Relaxed surfaces of Bi10Se3 (R-3m)

Miller indices refer to the conventional cell with roughly a = 4.5 Å, c = 77.7 Å. A slab's termination, or an adsorbate's site, needn't be the most stable one. Unless it was free, the lattice is the bulk crystal's, which may come from another functional.

A (1 0 -1 25) slab (50 Bi and 15 Se atoms), relaxed in r2SCAN+rVV10 with the first 23 atoms held:
65
Lattice="4.3923 0 0 -2.1961 40.7135 0 0 0 26.2136" pbc="T T F"
Bi 2.196 14.6 11.149
Bi 0 3.077 11.301
Bi 2.196 24.233 11.32
Se 2.196 1.186 11.627
Bi 0 22.2 11.822
Bi 0 31.825 12.004
Se 0 12.125 12.199
Bi 2.196 10.234 12.525
Bi 2.196 29.791 12.507
Bi 2.196 39.424 12.678
Bi 2.196 19.598 13.03
Se 0 8.136 13.107
Bi 0 37.388 13.184
Bi 0 17.562 13.536
Bi 2.196 6.039 13.688
Bi 0 27.195 13.707
Se 0 4.148 14.014
Bi 2.196 25.161 14.209
Bi 2.196 34.786 14.391
Se 2.196 15.086 14.586
Bi 0 13.195 14.912
Bi 0 32.753 14.894
Bi 2.196 1.672 15.065
Se 0 6.409 7.483
Bi -0.002 25.645 7.457
Bi 2.196 4.549 7.889
Bi 2.194 23.72 8.174
Bi 2.195 33.316 8.174
Bi 2.196 13.586 8.316
Se -0.001 2.522 8.5
Bi -0.001 31.391 8.85
Bi 2.196 0.216 9.024
Bi -0.001 20.984 9.012
Bi 0 11.716 9.202
Se 2.195 39.206 9.372
Bi 2.196 28.716 9.648
Bi 2.194 19.088 9.694
Se 2.196 9.177 9.82
Bi 0 7.347 10.131
Bi 0.001 36.523 10.226
Bi -0.001 26.766 10.285
Bi 0.001 16.6 10.62
Se 2.196 5.144 10.66
Bi 2.196 34.586 10.939
Bi 0 22.4 15.275
Se 2.196 11.128 15.553
Bi 2.195 40.386 15.594
Bi 2.197 30.22 15.929
Bi 2.195 20.463 15.988
Bi 0 8.926 16.082
Se 2.196 7.096 16.393
Bi 0.002 37.898 16.519
Bi 0.001 28.27 16.565
Se 0.001 17.78 16.842
Bi 0 4.556 17.012
Bi 2.197 16.056 17.19
Bi 2.198 36.002 17.201
Bi 2.198 25.595 17.364
Se 0.001 13.751 17.714
Bi 2.196 2.687 17.898
Bi 0.001 23.67 18.04
Bi 0.003 33.266 18.04
Bi 2.197 11.724 18.325
Se 0 9.864 18.731
Bi 2.199 31.341 18.757

A (1 0 -1 13) slab (40 Bi and 12 Se atoms), relaxed in r2SCAN+rVV10 with the first 26 atoms held:
52
Lattice="4.3923 0 0 -2.1961 30.4054 0 0 0 24.8309" pbc="T T F"
Se 0 11.899 10.426
Bi 0 7.127 10.487
Bi 2.196 9.219 10.646
Bi 0 2.189 10.655
Bi 2.196 13.797 10.711
Bi 2.196 4.277 10.817
Se 0 15.971 10.817
Bi 2.196 27.664 10.818
Bi 2.196 18.145 10.924
Bi 2.196 22.722 10.988
Bi 0 29.753 10.979
Bi 0 24.815 11.147
Se 0 20.043 11.208
Se 2.196 13.961 13.623
Bi 2.196 9.189 13.684
Bi 0 11.281 13.843
Bi 2.196 4.251 13.851
Bi 0 15.859 13.907
Bi 0 6.339 14.013
Se 2.196 18.033 14.014
Bi 0 29.726 14.014
Bi 0 20.207 14.12
Bi 0 1.409 14.176
Bi 0 24.784 14.184
Bi 2.196 26.877 14.344
Se 2.196 22.105 14.404
Bi 0 6.792 7.477
Bi 0 1.771 7.635
Bi 2.196 4.735 7.667
Se 2.196 9.877 7.672
Bi 0 11.677 7.673
Bi 2.196 27.29 7.787
Bi 0 30.136 7.841
Se 2.196 13.961 7.855
Bi 0 16.06 7.861
Bi 2.196 22.471 7.961
Bi 0 25.254 8.031
Se 2.196 17.928 8.06
Bi 0 20.425 8.274
Bi 2.196 13.578 16.557
Bi 2.196 8.749 16.8
Se 0 16.076 16.77
Bi 0 11.532 16.87
Bi 2.196 3.868 16.99
Bi 0 6.713 17.044
Bi 2.196 17.944 16.97
Se 0 20.042 16.976
Bi 0 1.827 17.196
Bi 2.196 22.326 17.158
Se 0 24.126 17.159
Bi 0 29.268 17.164
Bi 2.196 27.212 17.353

A (1 1 -2 12) slab (50 Bi and 15 Se atoms), relaxed in r2SCAN+rVV10 with the first 25 atoms held:
65
Lattice="7.6077 0 0 2.5359 27.0178 0 0 0 24.6857" pbc="T T F"
Bi 8.876 14.156 10.682
Se 1.268 0.893 10.767
Bi 5.072 7.864 10.841
Se 5.072 21.126 10.757
Bi 7.608 22.489 11.225
Bi 7.608 9.441 11.384
Bi 3.804 3.136 11.538
Bi 3.804 16.589 11.519
Se 2.536 24.162 11.8
Bi 6.34 4.716 12.082
Bi 6.34 18.17 12.063
Bi 2.536 11.865 12.217
Bi 5.072 25.834 12.376
Se 5.072 0.179 12.844
Bi 5.072 13.442 12.759
Se 8.876 20.412 12.834
Bi 1.268 7.15 12.918
Bi 3.804 21.775 13.302
Bi 3.804 8.726 13.46
Bi 7.608 2.421 13.615
Bi 7.608 15.875 13.596
Se 6.34 23.448 13.877
Bi 2.536 17.456 14.139
Bi 2.536 4.002 14.159
Bi 6.34 11.151 14.294
Bi 6.455 10.853 7.482
Bi 3.903 4.309 7.675
Bi 5.122 14.682 7.782
Bi 3.869 17.534 7.759
Se 2.538 25.557 7.848
Bi 2.507 13.185 8.097
Bi 6.105 6.314 8.221
Bi 5.961 19.53 8.331
Bi 2.395 0.153 8.443
Bi 1.036 8.929 8.59
Se 8.838 21.757 8.886
Se 4.778 1.879 9.041
Bi 3.767 10.456 9.225
Bi 3.458 23.314 9.247
Bi 7.564 3.927 9.402
Bi 7.609 17.292 9.454
Se 6.282 25.059 9.593
Bi 6.301 12.765 9.851
Bi 2.461 5.476 9.999
Bi 2.454 18.949 10.136
Bi 8.805 26.497 10.144
Bi 9.087 25.239 14.51
Se 3.835 26.606 14.8
Bi 1.295 12.584 14.92
Bi 5.167 6.209 15.027
Se 5.181 19.598 15.057
Bi 4.013 1.569 15.312
Bi 3.989 14.866 15.333
Bi 7.655 21.271 15.588
Bi 7.891 7.69 15.735
Se 2.708 22.647 15.916
Bi 6.272 3.401 16.099
Bi 2.727 10.177 16.106
Bi 6.191 16.792 16.074
Bi 5.913 23.936 16.535
Bi 2.488 5.692 16.655
Bi 4.957 12.096 16.763
Se 7.808 25.85 16.833
Se 8.957 19.108 16.956
Bi 3.635 20.389 17.212

A (1 0 -1 13) slab (80 Bi and 24 Se atoms), relaxed in r2SCAN+rVV10 with the first 26 atoms held:
104
Lattice="8.7846 0 0 -2.1961 30.4054 0 0 0 27.2455" pbc="T T F"
Se 2.196 18.085 13.232
Se 6.588 18.085 13.232
Bi 2.196 13.313 13.293
Bi 6.588 13.313 13.293
Bi 2.196 8.375 13.461
Bi 6.588 8.375 13.461
Bi 0 15.405 13.452
Bi 4.392 15.405 13.452
Bi 0 19.983 13.516
Bi 4.392 19.983 13.516
Bi 2.196 3.445 13.623
Bi 6.588 3.445 13.623
Bi 0 10.464 13.622
Bi 4.392 10.464 13.622
Se 2.196 22.157 13.623
Se 6.588 22.157 13.623
Bi 0 24.331 13.729
Bi 4.392 24.331 13.729
Bi 0 5.533 13.785
Bi 4.392 5.533 13.785
Bi 0 28.909 13.794
Bi 4.392 28.909 13.794
Bi 0 0.595 13.953
Bi 4.392 0.595 13.953
Se 2.196 26.229 14.014
Se 6.588 26.229 14.014
Bi 0 0.985 7.52
Bi 4.391 0.979 7.51
Se 6.588 17.698 7.502
Bi 6.588 26.368 7.539
Bi -0.006 29.332 7.494
Bi 4.396 29.332 7.494
Bi -0.161 19.685 7.575
Bi 4.552 19.683 7.575
Se 6.587 21.564 7.62
Bi 2.196 26.358 7.555
Se 2.196 21.617 7.669
Bi -0.005 24.28 7.677
Bi 4.396 24.279 7.676
Bi 2.197 12.914 10.259
Bi 6.59 12.933 10.261
Bi 6.589 17.541 10.344
Bi 2.196 7.971 10.368
Bi 6.587 7.972 10.368
Bi -0.005 10.878 10.425
Bi 4.4 10.878 10.425
Bi 2.197 17.604 10.422
Bi 2.193 21.924 10.37
Se 0.019 23.899 10.447
Se 4.37 23.899 10.447
Bi 2.194 3.19 10.482
Bi 6.586 3.19 10.483
Se 0.067 15.792 10.482
Se 4.325 15.791 10.483
Se -0.064 19.863 10.479
Se 4.454 19.863 10.479
Bi -0.001 1.142 10.599
Bi 4.391 1.139 10.583
Bi 0 5.949 10.586
Bi 4.392 5.948 10.587
Bi 6.586 21.984 10.617
Bi 2.196 26.628 10.574
Bi 6.588 26.63 10.553
Bi 0.001 28.731 10.553
Bi 4.39 28.73 10.553
Bi 2.197 12.767 16.647
Bi 2.199 22.33 16.629
Bi 2.196 7.96 16.66
Bi 6.588 7.961 16.659
Bi 6.59 12.77 16.663
Bi -0.001 15.583 16.692
Bi 4.394 15.584 16.692
Bi 2.197 17.684 16.692
Bi 6.589 17.686 16.671
Bi 2.201 3.03 16.821
Bi 6.581 3.031 16.82
Bi 0.002 10.718 16.763
Bi 4.395 10.718 16.763
Se -0.019 20.414 16.799
Se 4.414 20.414 16.799
Se 0.064 24.451 16.766
Se 4.33 24.451 16.766
Bi 6.588 26.71 16.824
Se -0.067 28.522 16.763
Se 4.459 28.523 16.762
Bi 0 5.938 16.878
Bi 4.393 5.936 16.878
Bi 6.591 22.39 16.876
Bi 2.196 26.773 16.902
Bi -0.001 0.995 16.987
Bi 4.391 0.976 16.985
Bi 0.005 20.034 19.569
Bi 4.389 20.035 19.569
Se 6.588 22.697 19.577
Se 2.198 22.75 19.625
Bi 2.197 12.924 19.725
Bi 6.589 12.93 19.736
Bi 2.197 17.945 19.707
Bi 6.589 17.956 19.69
Bi 0.161 24.629 19.671
Bi 4.233 24.63 19.671
Se 2.196 26.616 19.743
Bi 0.006 14.982 19.752
Bi 4.388 14.981 19.752

A (01-15) slab (30 Bi and 9 Se atoms), relaxed in r2SCAN+rVV10 with the first 13 atoms held:
39
Lattice="4.3923 0 0 2.1961 26.3246 0 0 0 25.078" pbc="T T F"
Se 4.392 19.24 10.922
Bi 2.196 15.01 11.179
Bi 4.392 10.589 11.388
Bi 2.196 6.178 11.6
Bi 4.392 1.752 11.808
Bi 4.392 24.072 12.121
Bi 2.196 20.333 12.499
Bi 4.392 16.328 12.812
Bi 2.196 11.902 13.02
Bi 4.392 7.491 13.232
Bi 2.196 3.07 13.441
Se 2.196 25.165 13.698
Se 4.392 21.744 14.156
Bi 4.392 15.37 7.216
Bi 2.196 11.139 7.458
Se 2.196 19.877 7.56
Bi 4.392 6.832 7.775
Bi 2.196 2.375 8.165
Bi 2.196 25.234 8.483
Bi 2.196 16.849 8.69
Bi 4.392 21.063 8.83
Bi 4.392 12.648 8.923
Bi 2.196 8.38 9.198
Bi 4.392 4.026 9.502
Se 4.392 26.306 9.817
Se 2.196 22.498 10.757
Se 2.196 17.943 14.876
Bi 4.392 14.134 15.066
Bi 2.196 9.681 15.413
Bi 4.392 5.38 15.674
Bi 2.196 1.081 15.855
Bi 2.196 23.339 16.033
Bi 4.392 19.687 16.209
Bi 2.196 15.741 16.504
Bi 4.392 11.225 16.823
Bi 2.196 6.881 17.14
Bi 4.392 2.587 17.315
Se 4.392 24.578 17.274
Se 2.196 20.947 17.562

A (0 1 -1 11) slab (80 Bi and 24 Se atoms), relaxed in r2SCAN+rVV10 with the first 38 atoms held:
104
Lattice="8.7846 0 0 2.1961 29.1088 0 0 0 27.815" pbc="T T F"
Se 2.196 9.281 11.522
Se 6.588 9.281 11.522
Bi 4.392 1.651 11.691
Bi 8.785 1.651 11.691
Se 4.392 12.705 11.947
Se 8.785 12.705 11.947
Bi 4.392 23.76 12.203
Bi 8.785 23.76 12.203
Se 2.196 16.13 12.372
Se 6.588 16.13 12.372
Bi 2.196 5.984 12.612
Bi 6.588 5.984 12.612
Bi 2.196 28.081 13.118
Bi 6.588 28.081 13.118
Bi 4.392 20.286 13.196
Bi 8.785 20.286 13.196
Bi 4.392 9.938 13.325
Bi 8.785 9.938 13.325
Bi 2.196 13.651 13.908
Bi 6.588 13.651 13.908
Bi 2.196 3.302 14.036
Bi 6.588 3.302 14.036
Bi 2.196 24.616 14.115
Bi 6.588 24.616 14.115
Bi 4.392 17.604 14.621
Bi 8.785 17.604 14.621
Se 4.392 7.458 14.861
Se 8.785 7.458 14.861
Bi 4.392 28.937 15.029
Bi 8.785 28.937 15.029
Se 2.196 10.883 15.286
Se 6.588 10.883 15.286
Bi 2.196 21.937 15.542
Bi 6.588 21.937 15.542
Se 4.392 14.308 15.711
Se 8.785 14.308 15.711
Bi 4.392 4.162 15.95
Bi 8.785 4.162 15.95
Bi 2.25 7.618 7.133
Bi 6.597 7.592 7.177
Bi 6.599 17.233 7.516
Bi 1.611 4.823 8.004
Bi 7.331 4.806 8.022
Bi 4.497 20.641 7.956
Bi 8.695 20.632 7.961
Bi 6.562 28.864 8.013
Bi 2.207 28.89 8.066
Se 4.439 10.909 8.294
Se 8.757 10.888 8.335
Se 6.59 14.734 8.592
Se 2.194 14.415 8.797
Bi 2.195 26.016 8.888
Bi 6.589 26.015 8.896
Se 4.457 18.039 8.972
Se 8.733 18.043 8.979
Bi 8.835 8.211 9.108
Bi 4.4 7.871 9.276
Bi 2.208 1.526 9.388
Bi 6.562 1.517 9.379
Bi 2.205 21.782 9.629
Bi 2.263 11.829 9.846
Bi 6.594 21.866 9.775
Bi 6.512 11.673 9.916
Bi 4.361 15.319 10.53
Bi 8.833 15.281 10.536
Bi 4.39 5.065 10.713
Bi 8.788 4.789 10.802
Bi 4.386 26.517 10.923
Bi 8.79 26.522 10.927
Bi 2.197 19.286 11.333
Bi 6.589 19.26 11.354
Bi 8.781 26.195 16.344
Bi 6.586 18.836 16.416
Bi 4.399 26.2 16.352
Bi 6.596 7.943 16.524
Bi 2.196 18.56 16.531
Bi 2.195 8.263 16.722
Bi 4.451 11.858 17.177
Bi 8.724 11.86 17.185
Bi 4.341 1.552 17.474
Bi 8.858 1.563 17.49
Bi 4.386 22.136 17.849
Se 2.171 5.581 17.851
Bi 8.792 22.134 17.852
Se 6.512 5.369 18.013
Bi 2.198 15.817 17.959
Bi 6.591 15.487 18.121
Bi 2.191 26.718 18.358
Bi 6.597 26.738 18.362
Se 4.222 9.106 18.654
Se 8.946 9.115 18.658
Se 6.586 12.75 18.833
Se 2.197 12.615 18.928
Bi 6.594 2.751 19.111
Bi 5.064 18.848 19.24
Bi 8.114 18.831 19.221
Bi 6.591 23.861 19.228
Bi 2.197 23.866 19.276
Bi 2.19 2.449 19.768
Bi 3.732 5.159 20.049
Bi 0.63 5.128 20.084
Bi 2.194 10.118 20.087
Bi 8.812 16.046 20.085
Bi 4.371 16.055 20.084

A (01-15) slab (60 Bi and 18 Se atoms), relaxed in r2SCAN+rVV10 with the first 28 atoms held:
78
Lattice="4.3923 0 0 0 52.6492 0 0 0 25.5356" pbc="T T F"
Se 0 25.409 10.922
Se 2.196 51.733 10.922
Se 2.196 21.988 11.38
Se 0 48.312 11.38
Bi 0 17.759 11.636
Bi 2.196 44.083 11.636
Bi 2.196 13.338 11.846
Bi 0 39.662 11.846
Bi 0 8.926 12.058
Bi 2.196 35.25 12.058
Bi 2.196 4.501 12.266
Bi 0 30.825 12.266
Bi 0 0.496 12.579
Bi 2.196 26.82 12.579
Bi 0 23.081 12.957
Bi 2.196 49.405 12.957
Bi 2.196 19.076 13.27
Bi 0 45.4 13.27
Bi 0 14.651 13.478
Bi 2.196 40.975 13.478
Bi 2.196 10.239 13.69
Bi 0 36.563 13.69
Bi 0 5.818 13.899
Bi 2.196 32.142 13.899
Se 2.196 1.588 14.156
Se 0 27.913 14.156
Se 2.196 24.492 14.614
Se 0 50.817 14.614
Se 0 52.539 7.503
Bi 2.196 18.12 7.644
Bi 0 44.548 7.765
Se 2.196 48.893 7.794
Bi 0 13.917 7.92
Bi 2.196 40.253 7.926
Se 0 22.507 7.975
Bi 2.196 9.588 8.237
Bi 0 35.976 8.242
Bi 0 4.992 8.599
Bi 2.196 31.529 8.686
Bi 2.196 1.117 8.908
Bi 0 50.153 9.015
Bi 0 19.589 9.136
Bi 0 27.769 9.067
Bi 2.196 23.734 9.23
Bi 2.196 46.06 9.223
Bi 2.196 15.425 9.382
Bi 0 41.759 9.397
Bi 0 11.13 9.642
Bi 2.196 37.513 9.67
Bi 2.196 6.637 9.977
Bi 0 33.164 9.978
Se 0 2.788 10.328
Se 2.196 28.875 10.367
Se 0 20.789 15.208
Se 2.196 47.35 15.169
Bi 2.196 16.939 15.558
Bi 0 43.062 15.558
Bi 0 12.446 15.893
Bi 2.196 38.713 15.866
Bi 0 34.467 16.139
Bi 2.196 8.151 16.153
Bi 2.196 30.165 16.313
Bi 2.196 52.492 16.306
Bi 0 3.988 16.399
Bi 0 26.072 16.52
Bi 0 48.457 16.469
Bi 2.196 22.46 16.627
Bi 2.196 44.697 16.85
Bi 0 18.584 16.937
Bi 2.196 13.988 17.299
Bi 0 40.25 17.294
Se 0 1.069 17.56
Bi 0 9.659 17.615
Bi 2.196 35.972 17.609
Se 2.196 27.332 17.742
Bi 0 31.677 17.77
Bi 2.196 5.457 17.891
Se 0 23.687 18.033

A (1 0 -1 28) slab (50 Bi and 15 Se atoms), relaxed in r2SCAN+rVV10 with the first 21 atoms held:
65
Lattice="4.3923 0 0 0 43.7403 0 0 0 25.5955" pbc="T T F"
Bi 2.196 40.631 11.017
Bi 0 4.513 11.278
Bi 0 13.891 11.271
Se 2.196 12.02 11.7
Se 0 22.974 11.674
Bi 2.196 21.103 12.103
Bi 2.196 30.481 12.096
Bi 0 38.104 12.357
Bi 2.196 1.981 12.626
Bi 0 28.476 12.712
Se 0 19.041 12.798
Bi 0 9.606 12.884
Bi 2.196 36.101 12.97
Bi 0 43.718 13.239
Bi 2.196 7.6 13.5
Bi 2.196 16.978 13.493
Se 0 15.108 13.922
Se 2.196 26.061 13.896
Bi 0 24.191 14.324
Bi 0 33.569 14.317
Bi 2.196 41.191 14.579
Se 0 17.009 7.28
Bi 2.196 15.168 7.791
Bi 2.196 24.309 7.838
Bi 0 31.846 8.123
Bi 2.196 39.272 8.311
Bi 0 3.174 8.549
Se 0 13.189 8.512
Bi 0 22.456 8.746
Bi 2.196 29.928 8.775
Bi 0 37.401 9.145
Bi 2.196 10.882 9.152
Bi 2.196 1.305 9.363
Se 2.196 19.908 9.458
Se 0 9.191 9.585
Bi 0 18.095 9.866
Bi 0 27.398 9.857
Bi 2.196 34.884 10.126
Bi 0 42.559 10.334
Se 2.196 15.925 10.525
Bi 2.196 6.49 10.611
Bi 2.196 25.477 10.627
Bi 0 33.002 10.955
Bi 0 5.08 14.641
Bi 2.196 12.605 14.969
Bi 2.196 31.592 14.985
Se 2.196 22.156 15.071
Bi 0 39.263 15.261
Bi 2.196 3.198 15.47
Bi 0 10.684 15.738
Bi 0 19.986 15.729
Se 0 28.89 16.011
Se 2.196 18.174 16.137
Bi 2.196 36.777 16.232
Bi 2.196 27.199 16.443
Bi 0 0.681 16.45
Bi 2.196 8.154 16.82
Bi 0 15.626 16.849
Bi 0 34.908 17.046
Se 0 24.892 17.083
Bi 2.196 42.55 17.285
Bi 0 6.235 17.472
Bi 2.196 13.773 17.758
Bi 2.196 22.914 17.804
Se 0 21.073 18.316

A (01-12) slab (30 Bi and 9 Se atoms), relaxed in r2SCAN+rVV10 with the first 17 atoms held:
39
Lattice="4.3923 0 0 0 25.6753 0 0 0 27.7115" pbc="T T F"
Bi 2.196 0.884 11.507
Bi 0 17.456 11.878
Bi 2.196 6.341 12.049
Bi 0 22.913 12.419
Bi 2.196 13.111 12.721
Se 0 2.192 12.911
Bi 2.196 18.995 13.305
Bi 0 8.776 13.564
Se 2.196 24.548 13.856
Bi 0 14.645 14.147
Bi 2.196 4.427 14.407
Se 0 21.229 14.8
Bi 2.196 10.31 14.991
Bi 0 0.508 15.292
Bi 2.196 17.081 15.663
Bi 0 5.965 15.834
Bi 2.196 22.537 16.204
Se 0 21.729 7.657
Bi 2.196 17.192 7.883
Bi 0 13.123 8.708
Bi 2.196 22.995 8.792
Bi 0 18.856 9.131
Bi 2.196 9.05 9.78
Bi 2.196 14.796 9.973
Se 0 24.858 10.372
Bi 0 10.789 10.897
Bi 0 4.416 11.057
Se 2.196 21.463 11.14
Se 2.196 1.958 16.571
Bi 0 19.005 16.654
Bi 0 12.632 16.814
Se 0 24.239 17.34
Bi 2.196 8.625 17.738
Bi 2.196 14.371 17.931
Bi 0 4.565 18.581
Bi 2.196 0.426 18.92
Bi 0 10.298 19.004
Bi 2.196 6.229 19.828
Se 0 1.692 20.054

A (1 2 -3 14) slab (80 Bi and 24 Se atoms), relaxed in r2SCAN+rVV10 with the first 48 atoms held:
104
Lattice="11.6209 0 0 0 26.416 0 0 0 28.0758" pbc="T T F"
Bi 3.32 12.774 11.509
Bi 4.15 3.972 11.675
Bi 0 24.719 11.673
Se 7.471 19.538 11.799
Bi 8.301 10.918 12.013
Bi 0.83 17.001 12.124
Bi 9.131 2.111 12.178
Se 4.98 22.764 12.151
Bi 1.66 8.195 12.289
Se 2.49 25.991 12.502
Bi 5.81 15.141 12.626
Bi 9.961 20.81 12.628
Bi 6.641 6.339 12.792
Bi 10.791 12.409 12.9
Bi 0 3.607 13.066
Bi 7.471 24.354 13.064
Se 3.32 19.173 13.19
Bi 4.15 10.553 13.403
Bi 8.301 16.636 13.514
Se 0.83 22.399 13.541
Bi 4.98 1.746 13.568
Bi 9.131 7.83 13.679
Se 9.961 25.625 13.893
Bi 1.66 14.776 14.017
Bi 5.81 20.445 14.019
Bi 2.49 5.974 14.183
Bi 6.641 12.044 14.29
Bi 7.471 3.241 14.456
Bi 3.32 23.989 14.454
Se 10.791 18.808 14.58
Bi 0 10.188 14.794
Bi 4.15 16.271 14.905
Se 8.301 22.034 14.932
Bi 0.83 1.381 14.959
Bi 4.98 7.465 15.07
Se 5.81 25.26 15.284
Bi 9.131 14.411 15.407
Bi 1.66 20.08 15.41
Bi 9.961 5.608 15.573
Bi 2.49 11.679 15.681
Bi 3.32 2.876 15.847
Bi 10.791 23.623 15.845
Se 6.641 18.443 15.971
Bi 7.471 9.822 16.184
Bi 8.301 1.016 16.349
Bi 0 15.906 16.296
Se 4.15 21.669 16.322
Bi 0.83 7.099 16.46
Bi 11.61 7.342 7.634
Se 8.266 20.467 7.909
Bi 0.667 4.398 8.519
Bi 7.206 7.247 8.481
Bi 1.899 9.451 8.575
Bi 6.654 15.573 8.848
Bi 10.501 21.762 8.794
Bi 9.844 2.727 9.049
Se 4.242 20.175 9.118
Bi 4.949 11.486 9.227
Bi 9.663 8.686 9.441
Bi 5.711 2.439 9.611
Bi 7.649 12.729 9.59
Se 1.571 23.468 9.585
Bi 8.681 17.549 9.7
Bi 6.566 21.398 9.822
Bi 3.272 7.176 9.962
Bi 2.355 15.504 9.967
Bi 7.824 4.606 10.199
Bi 0.681 11.848 10.269
Se 11.569 19.818 10.421
Bi 4.062 25.13 10.46
Bi 4.75 17.17 10.627
Bi 5.76 8.734 10.704
Bi 1.612 2.591 10.758
Se 9.218 23.152 10.758
Bi 2.548 21.28 11.032
Se 6.449 0.116 11.124
Bi 10.013 15.391 11.305
Bi 10.776 6.641 11.429
Se 1.69 24.944 16.629
Bi 6.09 5.018 16.784
Bi 5.116 14.151 16.949
Bi 9.071 19.901 16.864
Bi 9.935 11.384 17.028
Bi 10.719 2.688 17.054
Bi 4.502 0.548 17.351
Bi 7.515 15.943 17.511
Se 2.698 17.946 17.451
Bi 6.548 23.115 17.492
Bi 8.262 6.816 17.743
Bi 3.547 9.659 17.677
Se 11.489 21.313 17.786
Se 9.138 24.621 18.014
Bi 5.093 19.199 18.115
Bi 6.616 2.356 18.449
Bi 5.966 11.237 18.381
Bi 11.22 9.182 18.556
Bi 0.687 14.07 18.649
Bi 2.528 23.13 18.602
Bi 3.307 15.642 18.925
Se 7.529 20.992 18.983
Bi 1.626 11.18 19.445
Se 4.88 24.246 19.388
Bi 10.297 22.818 19.717
Se 0.846 24.235 20.416

A (0001) slab with Bi2Se3 beyond the crystal's formula (12 Bi and 6 Se atoms), relaxed in r2SCAN+rVV10:
18
Lattice="4.3923 0 0 -2.1961 3.8038 0 0 0 46.4292" pbc="T T F"
Se 0 0 7.194
Bi 0 2.536 8.587
Se 2.196 1.268 10.441
Bi 0 0 12.183
Se 0 2.536 13.649
Bi 2.196 1.268 16.019
Bi 0 0 17.69
Bi 0 2.536 20.263
Bi 2.196 1.268 21.932
Bi 0 0 24.497
Bi 0 2.536 26.166
Bi 2.196 1.268 28.74
Bi 0 0 30.41
Se 0 2.536 32.78
Bi 2.196 1.268 34.247
Se 0 0 35.988
Bi 0 2.536 37.842
Se 2.196 1.268 39.235

A (0001) slab with Bi6Se3 beyond the crystal's formula (16 Bi and 6 Se atoms), relaxed in r2SCAN+rVV10:
22
Lattice="4.3923 0 0 -2.1961 3.8038 0 0 0 54.515" pbc="T T F"
Bi 0 0 7.123
Bi 0 2.536 8.792
Se 2.196 1.268 11.234
Bi 0 0 12.662
Se 0 2.536 14.466
Bi 2.196 1.268 16.224
Se 0 0 17.677
Bi 0 2.536 20.057
Bi 2.196 1.268 21.729
Bi 0 0 24.307
Bi 0 2.536 25.977
Bi 2.196 1.268 28.538
Bi 0 0 30.208
Bi 0 2.536 32.787
Bi 2.196 1.268 34.458
Se 0 0 36.838
Bi 0 2.536 38.291
Se 2.196 1.268 40.049
Bi 0 0 41.853
Se 0 2.536 43.281
Bi 2.196 1.268 45.723
Bi 0 0 47.392

A (0001) slab with Bi4 beyond the crystal's formula (14 Bi and 3 Se atoms), relaxed in r2SCAN+rVV10:
17
Lattice="4.3923 0 0 -2.1961 3.8038 0 0 0 45.9082" pbc="T T F"
Bi 0 0 7.191
Bi 0 2.536 8.856
Bi 2.196 1.268 11.467
Bi 0 0 13.128
Bi 0 2.536 15.71
Bi 2.196 1.268 17.379
Se 0 0 19.744
Bi 0 2.536 21.186
Se 2.196 1.268 22.954
Bi 0 0 24.722
Se 0 2.536 26.164
Bi 2.196 1.268 28.529
Bi 0 0 30.198
Bi 0 2.536 32.78
Bi 2.196 1.268 34.441
Bi 0 0 37.052
Bi 0 2.536 38.718

A (0001) slab with Bi8 beyond the crystal's formula (18 Bi and 3 Se atoms), relaxed in r2SCAN+rVV10:
21
Lattice="4.3923 0 0 -2.1961 3.8038 0 0 0 54.3978" pbc="T T F"
Bi 0 0 7.219
Bi 0 2.536 8.882
Bi 2.196 1.268 11.484
Bi 0 0 13.146
Bi 0 2.536 15.698
Bi 2.196 1.268 17.365
Bi 0 0 19.927
Bi 0 2.536 21.596
Se 2.196 1.268 23.99
Bi 0 0 25.43
Se 0 2.536 27.199
Bi 2.196 1.268 28.967
Se 0 0 30.408
Bi 0 2.536 32.801
Bi 2.196 1.268 34.471
Bi 0 0 37.033
Bi 0 2.536 38.7
Bi 2.196 1.268 41.252
Bi 0 0 42.913
Bi 0 2.536 45.516
Bi 2.196 1.268 47.179
